Relaxed structures: Fm-3m Rb2Se(111) on P63/mmc MoTe2(0001)

3 cells of Rb2Se(111) on 7 of MoTe2(0001), with [1-21] along [5-4-10]; the film is strained by −4.2% and −4.2% in the plane and +4.2% along its normal. The learned potential PET-MAD placed the film on the substrate, for up to three pairs of terminations. DFT then relaxed up to 6 Å on each side of the interface, with the rest of the substrate held and the rest of the film rigid, and the same atoms of each slab alone.

The interface (28 Mo, 24 Rb, 12 Se and 56 Te atoms), relaxed in r2SCAN+rVV10:
120
Lattice="-1.7729 9.2123 0 -7.0916 -6.1415 0 0 0 60.48" pbc="T T F"
Te -7.097 -2.047 7.615
Te -3.551 -2.047 7.615
Te -5.324 1.024 7.615
Te -1.778 1.024 7.615
Te -7.097 4.094 7.615
Te -3.551 4.094 7.615
Te -1.778 7.165 7.615
Mo -7.099 -4.094 9.405
Mo -5.326 -1.023 9.405
Mo -1.78 -1.023 9.405
Mo -7.099 2.048 9.405
Mo -3.553 2.048 9.405
Mo -5.326 5.119 9.405
Mo -1.78 5.119 9.405
Te -7.098 -2.047 11.198
Te -3.552 -2.047 11.198
Te -5.325 1.023 11.198
Te -1.779 1.023 11.198
Te -7.098 4.094 11.198
Te -3.552 4.094 11.198
Te -1.779 7.165 11.198
Te -7.092 -4.094 14.676
Te -5.319 -1.024 14.676
Te -1.773 -1.024 14.676
Te -7.092 2.047 14.676
Te -3.546 2.047 14.676
Te -5.319 5.118 14.676
Te -1.773 5.118 14.676
Mo -7.092 -2.047 16.472
Mo -3.546 -2.047 16.472
Mo -5.319 1.024 16.472
Mo -1.773 1.024 16.472
Mo -7.092 4.094 16.472
Mo -3.546 4.094 16.472
Mo -1.773 7.165 16.472
Te -7.092 -4.094 18.267
Te -5.319 -1.024 18.267
Te -1.773 -1.024 18.267
Te -7.092 2.047 18.267
Te -3.546 2.047 18.267
Te -5.319 5.118 18.267
Te -1.773 5.118 18.267
Te -7.092 -2.047 21.796
Te -3.546 -2.047 21.796
Te -5.319 1.024 21.796
Te -1.773 1.024 21.796
Te -7.092 4.094 21.796
Te -3.546 4.094 21.796
Te -1.773 7.165 21.796
Mo -7.092 -4.094 23.591
Mo -5.319 -1.024 23.591
Mo -1.773 -1.024 23.591
Mo -7.092 2.047 23.591
Mo -3.546 2.047 23.591
Mo -5.319 5.118 23.591
Mo -1.773 5.118 23.591
Te -7.092 -2.047 25.387
Te -3.546 -2.047 25.387
Te -5.319 1.024 25.387
Te -1.773 1.024 25.387
Te -7.092 4.094 25.387
Te -3.546 4.094 25.387
Te -1.773 7.165 25.387
Te -7.077 -4.11 28.867
Te -5.312 -1.037 28.866
Te -1.757 -1.04 28.866
Te -7.086 2.04 28.866
Te -3.527 2.038 28.864
Te -5.31 5.096 28.865
Te -1.764 5.106 28.863
Mo -7.095 -2.068 30.66
Mo -3.532 -2.071 30.652
Mo -5.309 1.021 30.652
Mo -1.756 1.006 30.661
Mo -7.082 4.082 30.67
Mo -3.533 4.085 30.661
Mo -1.757 7.143 30.664
Te -5.306 -1.029 32.415
Te -1.77 -1.044 32.442
Te -3.531 2.026 32.441
Te -7.081 -4.108 32.467
Te -7.075 2.033 32.459
Te -5.311 5.108 32.46
Te -1.762 5.104 32.468
Rb -3.831 3.552 35.806
Rb -2.025 8.623 35.817
Rb -5.636 -1.66 35.933
Se -3.238 0.436 37.102
Se -6.781 4.508 37.168
Se -1.477 5.557 37.169
Rb -6.179 1.451 38.39
Rb -0.896 2.463 38.392
Rb -4.421 6.583 38.392
Rb -3.224 0.426 40.654
Rb -6.77 4.521 40.654
Rb -1.451 5.544 40.654
Se -6.18 1.449 41.92
Se -0.862 2.473 41.92
Se -4.407 6.567 41.92
Rb -5.59 -1.62 43.187
Rb -3.817 3.498 43.187
Rb -2.044 8.615 43.187
Rb -6.179 1.45 45.462
Rb -0.861 2.474 45.462
Rb -4.406 6.568 45.462
Se -5.589 -1.622 46.728
Se -3.816 3.496 46.728
Se -2.043 8.614 46.728
Rb -3.226 0.427 47.994
Rb -6.772 4.521 47.994
Rb -1.453 5.545 47.994
Rb -5.594 -1.622 50.239
Rb -3.821 3.496 50.239
Rb -2.048 8.614 50.239
Se -3.238 0.425 51.557
Se -6.784 4.519 51.557
Se -1.465 5.543 51.557
Rb -6.19 1.448 52.896
Rb -0.872 2.472 52.896
Rb -4.417 6.566 52.896

The strained slab of Fm-3m Rb2Se(111) alone (24 Rb and 12 Se atoms), relaxed in r2SCAN+rVV10:
36
Lattice="-1.7729 9.2123 0 -7.0916 -6.1415 0 0 0 30.24" pbc="T T F"
Rb -5.589 -1.623 6.612
Rb -3.816 3.495 6.612
Rb -2.043 8.613 6.612
Se -3.225 0.423 7.896
Se -6.771 4.518 7.896
Se -1.452 5.541 7.896
Rb -6.18 1.446 9.21
Rb -0.861 2.47 9.21
Rb -4.407 6.564 9.21
Rb -3.221 0.421 11.45
Rb -6.767 4.516 11.45
Rb -1.448 5.539 11.45
Se -6.177 1.444 12.716
Se -0.859 2.467 12.716
Se -4.404 6.562 12.716
Rb -5.587 -1.626 13.983
Rb -3.814 3.492 13.983
Rb -2.041 8.61 13.983
Rb -6.176 1.445 16.258
Rb -0.858 2.468 16.258
Rb -4.403 6.563 16.258
Se -5.586 -1.627 17.524
Se -3.813 3.491 17.524
Se -2.04 8.609 17.524
Rb -3.223 0.422 18.791
Rb -6.769 4.516 18.791
Rb -1.45 5.54 18.791
Rb -5.591 -1.627 21.036
Rb -3.818 3.491 21.036
Rb -2.045 8.608 21.036
Se -3.235 0.42 22.353
Se -6.781 4.514 22.353
Se -1.462 5.538 22.353
Rb -6.187 1.443 23.692
Rb -0.869 2.467 23.692
Rb -4.414 6.561 23.692
